Relaxed structures from a DFT study of Ti at the coincidence interface of Ru(0001) with N-terminated TiN(111)

They can include metastable forms and reference structures, such as a clean host or a free molecule. Learned potentials proposed many of the starting structures, and made any amorphous part.

A periodic cell (N52Ru95Ti40), relaxed in r2SCAN with the first 42 atoms held:
187
Lattice="10.8172 0 0 -5.4086 9.368 0 0 0 21.232" pbc="T T T"
Ti 9.142 0.447 17.533
Ti 2.053 4.12 17.533
Ti -0.006 6.266 17.526
Ti 2.904 6.96 17.526
Ti -2.039 8.423 17.533
Ti 0.849 9.133 17.526
Ti 4.146 1.973 17.613
Ti 7.047 2.635 17.568
Ti -0.863 3.334 17.613
Ti 4.995 4.84 17.568
Ti -2.886 5.515 17.568
Ti 5.872 7.684 17.613
Ti 1.249 1.207 17.658
N 6.658 4.33 18.434
N 5.812 1.442 18.498
N 8.687 2.13 18.496
N 3.737 3.673 18.496
N -1.236 5.042 18.498
N 4.58 6.506 18.498
N -3.269 7.188 18.496
N 1.652 5.78 18.646
N -0.401 7.94 18.646
N 2.496 8.638 18.646
N 2.963 0.699 18.653
N 0.832 2.946 18.653
N 5.36 9.345 18.653
Ru 1.287 4.35 20.306
Ru -1.457 8.971 20.306
Ru 3.917 9.037 20.306
Ru 2.669 1.918 20.371
Ru 5.381 1.933 20.412
Ru 8.085 2.048 20.424
Ru -0.076 2.082 20.371
Ru 3.967 4.235 20.424
Ru 6.658 4.33 20.426
Ru -1.445 4.423 20.412
Ru 2.571 6.641 20.393
Ru 5.22 6.634 20.412
Ru -2.897 6.708 20.424
Ru -0.116 6.714 20.393
Ru -4.254 8.991 20.371
Ru 1.291 9.004 20.393
Ru -0.108 0.445 1.209
Ru 2.59 0.429 1.211
Ru 5.293 0.425 1.225
Ru 8.01 0.441 1.211
Ru -1.442 2.787 1.239
Ru 1.257 2.779 1.209
Ru 3.948 2.764 1.242
Ru -2.817 5.123 1.248
Ru -0.09 5.119 1.221
Ru 2.601 5.115 1.212
Ru -4.177 7.476 1.238
Ru -1.463 7.467 1.212
Ru 1.246 7.464 1.209
Ru 3.947 7.479 1.231
Ru 6.658 2.785 1.25
Ru 5.304 5.114 1.25
Ru 1.251 4.353 3.34
Ru -0.111 6.696 3.339
Ru 2.597 6.693 3.345
Ru -1.463 9.029 3.342
Ru 3.943 9.04 3.344
Ru -0.104 2.014 3.354
Ru 2.598 2.005 3.359
Ru 5.309 2.006 3.361
Ru 8.006 2.016 3.352
Ru -1.461 4.364 3.354
Ru 3.952 4.352 3.367
Ru 6.653 4.352 3.361
Ru -2.816 6.692 3.352
Ru 5.29 6.691 3.361
Ru -4.172 9.036 3.368
Ru 1.248 9.036 3.353
Ru -0.111 0.459 5.498
Ru 2.596 0.47 5.498
Ru 5.294 0.467 5.521
Ru 7.99 0.467 5.504
Ru -1.464 2.801 5.49
Ru 1.237 2.805 5.496
Ru 3.939 2.816 5.505
Ru 6.637 2.815 5.507
Ru -2.816 5.143 5.504
Ru -0.111 5.146 5.515
Ru 2.593 5.15 5.506
Ru 5.3 5.157 5.512
Ru -4.161 7.492 5.493
Ru -1.459 7.49 5.511
Ru 1.238 7.494 5.505
Ru 3.946 7.492 5.548
Ru -0.115 2.033 7.598
Ru 2.587 2.041 7.608
Ru 5.291 2.051 7.642
Ru 7.976 2.057 7.624
Ru -1.474 4.373 7.647
Ru 1.239 4.375 7.608
Ru 3.966 4.413 7.646
Ru -2.809 6.686 7.629
Ru -0.102 6.72 7.646
Ru -4.161 9.057 7.602
Ru -1.475 9.058 7.612
Ru 3.938 9.06 7.622
Ru 6.641 4.386 7.678
Ru 2.597 6.742 7.652
Ru 5.293 6.728 7.663
Ru 1.24 9.053 7.656
Ru -0.061 0.419 9.643
Ru 2.618 0.519 9.66
Ru 5.29 0.536 9.689
Ru 7.957 0.499 9.695
Ru -1.498 2.716 9.681
Ru 1.181 2.811 9.654
Ru 3.878 2.919 9.684
Ru -0.133 5.132 9.698
Ru 2.52 5.194 9.679
Ru -4.021 7.515 9.682
Ru -1.417 7.525 9.689
Ru 6.559 2.811 9.759
Ru -2.747 5.122 9.796
Ru 5.256 5.28 9.824
Ru 1.229 7.53 9.759
Ti 3.897 7.595 9.991
N 6.65 4.322 11.317
N 2.574 8.546 11.374
N 5.867 1.385 11.488
N 8.76 2.112 11.544
N -1.233 5.055 11.472
N 1.675 5.744 11.5
N 4.568 6.467 11.516
N -0.371 7.899 11.471
N 2.913 0.665 11.632
N 0.863 2.876 11.629
N 3.749 3.534 11.602
N -3.353 7.215 11.578
N 5.325 9.297 11.596
Ti 4.6 0.195 12.535
Ti 7.534 0.907 12.541
Ti -0.397 1.663 12.482
Ti 2.512 2.349 12.513
Ti 5.444 3.044 12.489
Ti 8.358 3.834 12.48
Ti 0.429 4.564 12.543
Ti 3.322 5.222 12.526
Ti 6.228 5.977 12.508
Ti -1.669 6.738 12.524
Ti -3.793 8.872 12.501
Ti 1.252 7.406 12.587
Ti 4.154 8.137 12.713
N 4.176 1.906 13.848
N 7.08 2.627 13.8
N -0.84 3.342 13.832
N 5.01 4.786 13.82
N -2.906 5.498 13.802
N 0.001 6.224 13.823
N -2.066 8.395 13.849
N 0.847 9.107 13.818
N 9.16 0.46 13.864
N 1.245 1.179 13.886
N 2.077 4.066 13.857
N 2.91 6.928 13.85
N 5.837 7.662 13.862
Ti 5.83 1.402 15.031
Ti 8.739 2.131 15.024
Ti 3.751 3.592 15.045
Ti 6.667 4.301 15.005
Ti -1.232 5.041 15.03
Ti 1.68 5.778 15.04
Ti -3.324 7.194 15.034
Ti -0.391 7.898 15.036
Ti 2.926 0.705 15.067
Ti 0.825 2.872 15.068
Ti 4.566 6.478 15.063
Ti 2.47 8.624 15.061
Ti 5.415 9.355 15.086
N 7.495 0.951 16.242
N 5.411 3.109 16.21
N 8.331 3.834 16.207
N 3.325 5.27 16.246
N 6.249 5.995 16.214
N -1.659 6.725 16.236
N 4.58 0.233 16.253
N -0.4 1.679 16.289
N 2.492 2.385 16.281
N 0.415 4.556 16.252
N 1.245 7.439 16.269
N 4.163 8.159 16.265
N -3.743 8.894 16.287

A periodic cell (N52Ru95Ti40), relaxed in r2SCAN with the first 42 atoms held:
187
Lattice="10.8172 0 0 -5.4086 9.368 0 0 0 21.232" pbc="T T T"
Ti 9.142 0.447 17.533
Ti 2.053 4.12 17.533
Ti -0.006 6.266 17.526
Ti 2.904 6.96 17.526
Ti -2.039 8.423 17.533
Ti 0.849 9.133 17.526
Ti 4.146 1.973 17.613
Ti 7.047 2.635 17.568
Ti -0.863 3.334 17.613
Ti 4.995 4.84 17.568
Ti -2.886 5.515 17.568
Ti 5.872 7.684 17.613
Ti 1.249 1.207 17.658
N 6.658 4.33 18.434
N 5.812 1.442 18.498
N 8.687 2.13 18.496
N 3.737 3.673 18.496
N -1.236 5.042 18.498
N 4.58 6.506 18.498
N -3.269 7.188 18.496
N 1.652 5.78 18.646
N -0.401 7.94 18.646
N 2.496 8.638 18.646
N 2.963 0.699 18.653
N 0.832 2.946 18.653
N 5.36 9.345 18.653
Ru 1.287 4.35 20.306
Ru -1.457 8.971 20.306
Ru 3.917 9.037 20.306
Ru 2.669 1.918 20.371
Ru 5.381 1.933 20.412
Ru 8.085 2.048 20.424
Ru -0.076 2.082 20.371
Ru 3.967 4.235 20.424
Ru 6.658 4.33 20.426
Ru -1.445 4.423 20.412
Ru 2.571 6.641 20.393
Ru 5.22 6.634 20.412
Ru -2.897 6.708 20.424
Ru -0.116 6.714 20.393
Ru -4.254 8.991 20.371
Ru 1.291 9.004 20.393
Ru -0.107 0.436 1.221
Ru 2.593 0.419 1.208
Ru 5.293 0.416 1.223
Ru 8.013 0.433 1.209
Ru -1.442 2.776 1.24
Ru 1.259 2.767 1.208
Ru 3.948 2.752 1.241
Ru -2.816 5.111 1.25
Ru -0.088 5.108 1.22
Ru 2.601 5.105 1.212
Ru -4.176 7.463 1.238
Ru -1.46 7.455 1.21
Ru 1.247 7.452 1.207
Ru 3.949 7.467 1.222
Ru 6.662 2.774 1.251
Ru 5.306 5.105 1.251
Ru 1.254 4.332 3.339
Ru -0.108 6.671 3.339
Ru 2.599 6.666 3.338
Ru -1.456 9.006 3.338
Ru 1.247 9.013 3.338
Ru 3.946 9.018 3.342
Ru -0.103 1.99 3.357
Ru 2.602 1.98 3.368
Ru 5.312 1.981 3.36
Ru 8.009 1.991 3.364
Ru -1.458 4.341 3.355
Ru 3.955 4.325 3.358
Ru 6.656 4.328 3.365
Ru -2.812 6.668 3.351
Ru 5.293 6.666 3.367
Ru -4.167 9.012 3.356
Ru -0.106 0.422 5.512
Ru 2.602 0.435 5.487
Ru 5.297 0.43 5.519
Ru 7.998 0.431 5.498
Ru -1.467 2.764 5.488
Ru 1.246 2.77 5.486
Ru 3.943 2.772 5.506
Ru 6.646 2.773 5.514
Ru -2.814 5.101 5.506
Ru -0.108 5.107 5.517
Ru 2.597 5.114 5.51
Ru 5.309 5.116 5.513
Ru -4.162 7.445 5.483
Ru 3.956 7.448 5.509
Ru -1.456 7.452 5.512
Ru 1.244 7.453 5.509
Ru -0.113 1.972 7.591
Ru 2.581 1.986 7.616
Ru 7.989 1.992 7.642
Ru -1.47 4.325 7.644
Ru 1.251 4.327 7.608
Ru 3.971 4.346 7.639
Ru -2.81 6.644 7.625
Ru -0.098 6.665 7.646
Ru 2.594 6.681 7.64
Ru -4.162 9.014 7.594
Ru -1.465 9.01 7.614
Ru 1.234 9.007 7.641
Ru 3.952 9.022 7.6
Ru 5.302 1.995 7.659
Ru 6.653 4.327 7.684
Ru 5.308 6.676 7.66
Ru 5.289 0.447 9.714
Ru 7.976 0.374 9.688
Ru 2.637 0.486 9.663
Ru -1.504 2.664 9.69
Ru 1.188 2.776 9.657
Ru 3.872 2.855 9.69
Ru -0.141 5.072 9.698
Ru 2.553 5.149 9.692
Ru -4.046 7.443 9.685
Ru 3.984 7.438 9.712
Ru -1.414 7.473 9.682
Ru 1.249 7.454 9.72
Ti -0.056 0.357 9.794
Ru 6.582 2.712 9.805
Ru -2.738 5.062 9.79
Ru 5.305 5.199 9.797
N 6.662 4.33 11.297
N 5.854 1.431 11.478
N -1.235 5.091 11.479
N 1.651 5.794 11.47
N 4.543 6.494 11.482
N -0.389 7.947 11.461
N 2.487 8.634 11.473
N 2.927 0.696 11.632
N 8.791 2.163 11.586
N 0.854 2.901 11.637
N 3.731 3.58 11.578
N -3.342 7.245 11.581
N -0.027 0.049 11.687
Ti 7.532 0.966 12.529
Ti 2.511 2.381 12.508
Ti 5.423 3.096 12.5
Ti 8.354 3.883 12.483
Ti 0.431 4.6 12.545
Ti 3.305 5.265 12.53
Ti 6.207 6.025 12.489
Ti -1.665 6.773 12.534
Ti -3.757 8.898 12.516
Ti 4.606 0.232 12.555
Ti -0.4 1.744 12.591
Ti 1.252 7.458 12.574
Ti 4.129 8.167 12.552
N 4.173 1.939 13.847
N 7.072 2.659 13.808
N 5.005 4.815 13.805
N -2.914 5.524 13.805
N -0.001 6.256 13.826
N 2.919 6.972 13.828
N 0.837 9.141 13.831
N 9.15 0.479 13.869
N 1.256 1.212 13.911
N -0.841 3.385 13.855
N 2.075 4.097 13.856
N 5.83 7.682 13.851
N -2.072 8.422 13.855
Ti 5.824 1.43 15.04
Ti 8.722 2.167 15.05
Ti 3.749 3.623 15.037
Ti 6.66 4.333 15.001
Ti -1.227 5.055 15.034
Ti 1.67 5.804 15.041
Ti 4.565 6.503 15.037
Ti -3.317 7.207 15.039
Ti -0.398 7.918 15.045
Ti 2.474 8.652 15.043
Ti 2.921 0.735 15.075
Ti 0.836 2.901 15.085
Ti -5.406 9.365 15.085
N 7.494 0.965 16.243
N 5.408 3.129 16.211
N 8.325 3.852 16.214
N 3.325 5.29 16.238
N 6.243 6.016 16.21
N -1.661 6.741 16.24
N 4.583 0.248 16.257
N -0.402 1.689 16.288
N 2.493 2.401 16.288
N 0.418 4.577 16.258
N 1.249 7.454 16.265
N 4.161 8.172 16.257
N -3.746 8.905 16.286

A periodic cell (N52Ru95Ti40), relaxed in r2SCAN with the first 42 atoms held:
187
Lattice="10.8172 0 0 -5.4086 9.368 0 0 0 21.232" pbc="T T T"
Ti 9.142 0.447 17.533
Ti 2.053 4.12 17.533
Ti -0.006 6.266 17.526
Ti 2.904 6.96 17.526
Ti -2.039 8.423 17.533
Ti 0.849 9.133 17.526
Ti 4.146 1.973 17.613
Ti 7.047 2.635 17.568
Ti -0.863 3.334 17.613
Ti 4.995 4.84 17.568
Ti -2.886 5.515 17.568
Ti 5.872 7.684 17.613
Ti 1.249 1.207 17.658
N 6.658 4.33 18.434
N 5.812 1.442 18.498
N 8.687 2.13 18.496
N 3.737 3.673 18.496
N -1.236 5.042 18.498
N 4.58 6.506 18.498
N -3.269 7.188 18.496
N 1.652 5.78 18.646
N -0.401 7.94 18.646
N 2.496 8.638 18.646
N 2.963 0.699 18.653
N 0.832 2.946 18.653
N 5.36 9.345 18.653
Ru 1.287 4.35 20.306
Ru -1.457 8.971 20.306
Ru 3.917 9.037 20.306
Ru 2.669 1.918 20.371
Ru 5.381 1.933 20.412
Ru 8.085 2.048 20.424
Ru -0.076 2.082 20.371
Ru 3.967 4.235 20.424
Ru 6.658 4.33 20.426
Ru -1.445 4.423 20.412
Ru 2.571 6.641 20.393
Ru 5.22 6.634 20.412
Ru -2.897 6.708 20.424
Ru -0.116 6.714 20.393
Ru -4.254 8.991 20.371
Ru 1.291 9.004 20.393
Ru -0.108 0.437 1.209
Ru 2.593 0.419 1.21
Ru 5.293 0.413 1.22
Ru 8.013 0.429 1.211
Ru -1.442 2.777 1.242
Ru 1.258 2.768 1.209
Ru 3.951 2.753 1.241
Ru -0.087 5.109 1.219
Ru 2.6 5.107 1.211
Ru -4.175 7.462 1.242
Ru -1.46 7.456 1.21
Ru 1.248 7.453 1.209
Ru 3.945 7.47 1.219
Ru 6.66 2.778 1.254
Ru -2.817 5.111 1.253
Ru 5.309 5.104 1.253
Ru 5.305 1.981 3.35
Ru -1.452 4.335 3.35
Ru 1.252 4.331 3.342
Ru -0.107 6.673 3.341
Ru 2.599 6.67 3.341
Ru 5.296 6.674 3.35
Ru -1.458 9.008 3.341
Ru 1.249 9.014 3.341
Ru 3.947 9.017 3.341
Ru -0.102 1.992 3.357
Ru 2.602 1.983 3.357
Ru 8.015 1.993 3.351
Ru 3.953 4.321 3.352
Ru 6.656 4.33 3.387
Ru -2.818 6.675 3.352
Ru -4.167 9.014 3.356
Ru -0.106 0.423 5.497
Ru 2.6 0.432 5.497
Ru 5.299 0.432 5.521
Ru 8.003 0.424 5.511
Ru -1.465 2.769 5.501
Ru 1.24 2.771 5.497
Ru 3.951 2.774 5.501
Ru 6.647 2.764 5.499
Ru -2.804 5.11 5.501
Ru -0.109 5.109 5.52
Ru 2.595 5.116 5.511
Ru 5.299 5.12 5.499
Ru -4.161 7.45 5.501
Ru -1.455 7.453 5.512
Ru 1.245 7.454 5.513
Ru 3.953 7.454 5.52
Ru -0.112 1.982 7.605
Ru 2.594 1.995 7.606
Ru 7.998 1.992 7.641
Ru 1.25 4.33 7.622
Ru 3.956 4.335 7.641
Ru -2.813 6.666 7.639
Ru -4.157 9.013 7.606
Ru -1.463 9.009 7.623
Ru 3.945 9.019 7.624
Ru 5.288 1.987 7.66
Ru -1.452 4.318 7.656
Ti 6.653 4.331 7.673
Ru -0.1 6.668 7.653
Ru 2.595 6.682 7.653
Ru 5.305 6.683 7.66
Ru 1.236 9.009 7.654
Ru -0.076 0.378 9.658
Ru 7.994 0.372 9.694
Ru 2.623 0.478 9.658
Ru 5.289 0.454 9.713
Ru -1.499 2.663 9.688
Ru 1.187 2.769 9.659
Ru 3.877 2.856 9.688
Ru -0.135 5.087 9.71
Ru 2.549 5.149 9.693
Ru 3.977 7.449 9.714
Ru -4.055 7.471 9.688
Ru -1.411 7.471 9.694
Ru 1.24 7.453 9.739
Ru 6.595 2.72 9.846
Ru -2.752 5.079 9.828
Ru 5.284 5.188 9.845
N 6.659 4.328 11.259
N 5.843 1.428 11.481
N -1.232 5.078 11.486
N 1.656 5.794 11.48
N 4.554 6.489 11.483
N -0.385 7.937 11.473
N 2.489 8.63 11.476
N 10.786 0.021 11.631
N 2.921 0.691 11.63
N 8.774 2.176 11.582
N 0.864 2.912 11.632
N 3.737 3.575 11.583
N -3.344 7.24 11.579
Ti 7.528 0.956 12.537
Ti -0.394 1.716 12.507
Ti 2.514 2.378 12.507
Ti 5.418 3.08 12.516
Ti 8.364 3.883 12.51
Ti 3.306 5.266 12.534
Ti 6.203 6.033 12.512
Ti -1.665 6.77 12.538
Ti -3.774 8.898 12.506
Ti 4.598 0.224 12.559
Ti 0.433 4.599 12.556
Ti 1.252 7.454 12.581
Ti 4.134 8.17 12.558
N 4.171 1.936 13.848
N 7.07 2.657 13.808
N -0.839 3.373 13.848
N 5.005 4.812 13.808
N -2.913 5.523 13.807
N -0.002 6.252 13.831
N 2.919 6.968 13.832
N 5.83 7.682 13.847
N 0.838 9.14 13.832
N 9.158 0.478 13.856
N 1.251 1.208 13.898
N 2.075 4.093 13.857
N -2.07 8.421 13.856
Ti 5.825 1.43 15.042
Ti 8.728 2.164 15.038
Ti 3.749 3.622 15.039
Ti 6.66 4.33 15.007
Ti -1.231 5.058 15.041
Ti 1.673 5.798 15.043
Ti 4.565 6.502 15.041
Ti -3.316 7.205 15.038
Ti -0.393 7.915 15.044
Ti 2.473 8.647 15.044
Ti 2.923 0.731 15.073
Ti 0.826 2.895 15.073
Ti -5.408 9.365 15.073
N 7.496 0.963 16.241
N 5.407 3.127 16.213
N 8.327 3.848 16.213
N 3.324 5.289 16.241
N 6.243 6.016 16.212
N -1.661 6.739 16.241
N 4.58 0.247 16.256
N -0.402 1.686 16.284
N 2.49 2.399 16.284
N 0.417 4.572 16.255
N 1.25 7.453 16.268
N 4.161 8.172 16.256
N -3.747 8.907 16.284

A slab (N52Ru96Ti40), relaxed in r2SCAN with the first 42 atoms held:
188
Lattice="10.8172 0 0 -5.4086 9.368 0 0 0 32.32" pbc="T T F"
Ti 9.144 0.447 12.426
Ti 2.055 4.119 12.426
Ti -0.004 6.265 12.419
Ti 2.906 6.959 12.419
Ti -2.037 8.423 12.426
Ti 0.85 9.132 12.419
Ti 4.148 1.972 12.506
Ti 7.049 2.635 12.461
Ti -0.861 3.333 12.506
Ti 4.997 4.84 12.461
Ti -2.885 5.514 12.461
Ti 5.874 7.683 12.506
Ti 1.251 1.207 12.551
N 6.66 4.33 13.327
N 5.814 1.442 13.391
N 8.689 2.129 13.389
N 3.739 3.672 13.389
N -1.234 5.041 13.391
N 4.582 6.506 13.391
N -3.267 7.187 13.389
N 2.965 0.698 13.546
N 0.834 2.946 13.546
N 1.654 5.78 13.539
N -0.399 7.939 13.539
N 2.498 8.637 13.539
N 5.362 9.345 13.546
Ru 1.289 4.349 15.199
Ru -1.455 8.971 15.199
Ru 3.919 9.037 15.199
Ru 2.671 1.917 15.264
Ru 5.382 1.933 15.306
Ru 8.087 2.047 15.318
Ru -0.074 2.081 15.264
Ru 3.969 4.234 15.318
Ru 6.66 4.33 15.319
Ru -1.444 4.422 15.306
Ru 2.573 6.64 15.287
Ru 5.222 6.634 15.306
Ru -2.895 6.707 15.318
Ru -0.114 6.713 15.287
Ru -4.252 8.99 15.264
Ru 1.293 9.004 15.287
Ti -2.085 8.422 5.452
N 2.944 0.589 6.405
N -3.223 7.32 6.401
N -0.56 7.978 6.39
N 0.018 0.002 6.544
N 5.809 1.443 6.534
N 8.741 2.168 6.481
N 0.86 2.868 6.49
N 3.731 3.591 6.479
N 6.66 4.364 6.478
N -1.245 5.064 6.533
N 1.656 5.788 6.472
N 4.604 6.495 6.476
N 2.472 8.643 6.474
Ti 3.333 5.296 7.243
Ti 7.505 0.97 7.269
Ti -0.425 1.706 7.287
Ti 2.505 2.418 7.295
Ti 5.411 3.162 7.264
Ti 8.313 3.832 7.271
Ti 0.449 4.552 7.269
Ti 6.237 6.015 7.28
Ti 1.253 7.447 7.277
Ti 4.132 8.165 7.267
Ti 4.668 0.339 7.515
Ti -1.628 6.602 7.503
Ti -3.872 8.935 7.524
N 2.079 4.08 8.74
N 5 4.811 8.734
N -2.918 5.548 8.746
N 0.007 6.261 8.735
N 2.914 6.975 8.72
N 0.826 9.122 8.736
N 9.144 0.488 8.774
N 1.265 1.206 8.774
N 4.144 1.93 8.751
N 7.087 2.666 8.766
N -0.821 3.349 8.776
N 5.837 7.69 8.756
N -2.08 8.422 8.849
Ti 8.738 2.156 9.921
Ti 0.833 2.85 9.946
Ti 3.766 3.608 9.905
Ti 6.688 4.351 9.894
Ti -1.212 5.029 9.949
Ti 1.649 5.764 9.898
Ti 4.56 6.541 9.905
Ti 2.451 8.667 9.903
Ti 10.803 0.007 9.984
Ti 2.921 0.719 10.004
Ti 5.826 1.449 9.958
Ti -3.303 7.233 9.98
Ti -0.421 7.93 9.965
N 7.501 0.964 11.134
N 5.406 3.14 11.108
N 8.328 3.841 11.113
N 0.433 4.564 11.145
N 3.325 5.294 11.108
N 6.234 6.016 11.103
N -1.656 6.723 11.143
N 1.259 7.445 11.137
N 4.149 8.168 11.144
N 4.588 0.252 11.163
N -0.409 1.692 11.182
N 2.498 2.409 11.172
N -3.759 8.905 11.194
Ru -0.105 0.438 17.335
Ru 2.594 0.418 17.336
Ru 5.294 0.414 17.345
Ru 8.016 0.431 17.336
Ru 1.262 2.765 17.336
Ru -0.085 5.107 17.346
Ru 2.602 5.104 17.335
Ru -1.46 7.456 17.336
Ru 1.25 7.452 17.333
Ru 3.948 7.469 17.345
Ru 3.951 2.75 17.364
Ru -1.437 2.776 17.364
Ru 6.664 2.775 17.373
Ru -2.814 5.112 17.373
Ru 5.309 5.103 17.373
Ru -4.173 7.464 17.363
Ru -0.097 1.991 19.491
Ru 2.604 1.98 19.491
Ru 5.314 1.983 19.483
Ru 8.015 1.993 19.484
Ru -1.454 4.337 19.483
Ru 1.257 4.326 19.471
Ru 3.958 4.322 19.484
Ru 6.659 4.329 19.494
Ru -2.813 6.671 19.484
Ru -0.105 6.671 19.465
Ru 2.604 6.668 19.465
Ru 5.3 6.667 19.483
Ru -4.165 9.015 19.489
Ru -1.459 9.009 19.471
Ru 1.252 9.016 19.465
Ru 3.954 9.02 19.47
Ru -0.104 0.426 21.639
Ru 2.603 0.426 21.64
Ru 5.306 0.424 21.636
Ru 8.01 0.423 21.631
Ru -1.453 2.769 21.634
Ru 1.249 2.771 21.639
Ru 3.952 2.767 21.633
Ru 6.659 2.767 21.638
Ru -2.806 5.113 21.638
Ru -0.1 5.113 21.636
Ru 2.598 5.112 21.631
Ru 5.304 5.112 21.638
Ru -4.16 7.455 21.634
Ru -1.452 7.455 21.632
Ru 1.249 7.453 21.625
Ru 3.951 7.454 21.635
Ru -0.104 1.987 23.77
Ru 2.599 1.987 23.77
Ru 5.304 1.988 23.767
Ru 8.01 1.987 23.767
Ru -1.456 4.33 23.768
Ru 1.248 4.33 23.765
Ru 3.951 4.329 23.767
Ru 6.656 4.33 23.769
Ru -2.808 6.673 23.767
Ru -0.104 6.673 23.766
Ru 2.599 6.671 23.766
Ru 5.304 6.672 23.768
Ru -4.161 9.014 23.77
Ru -1.456 9.014 23.766
Ru 1.249 9.013 23.766
Ru 3.952 9.014 23.765
Ru -0.102 0.426 25.815
Ru 2.6 0.428 25.815
Ru 5.308 0.425 25.812
Ru 8.009 0.425 25.812
Ru -1.455 2.769 25.812
Ru 1.248 2.768 25.815
Ru 3.953 2.768 25.812
Ru 6.658 2.768 25.811
Ru -2.807 5.112 25.811
Ru -0.103 5.114 25.813
Ru 2.6 5.111 25.812
Ru 5.304 5.111 25.811
Ru -4.161 7.453 25.812
Ru -1.454 7.454 25.812
Ru 1.249 7.453 25.81
Ru 3.95 7.452 25.813
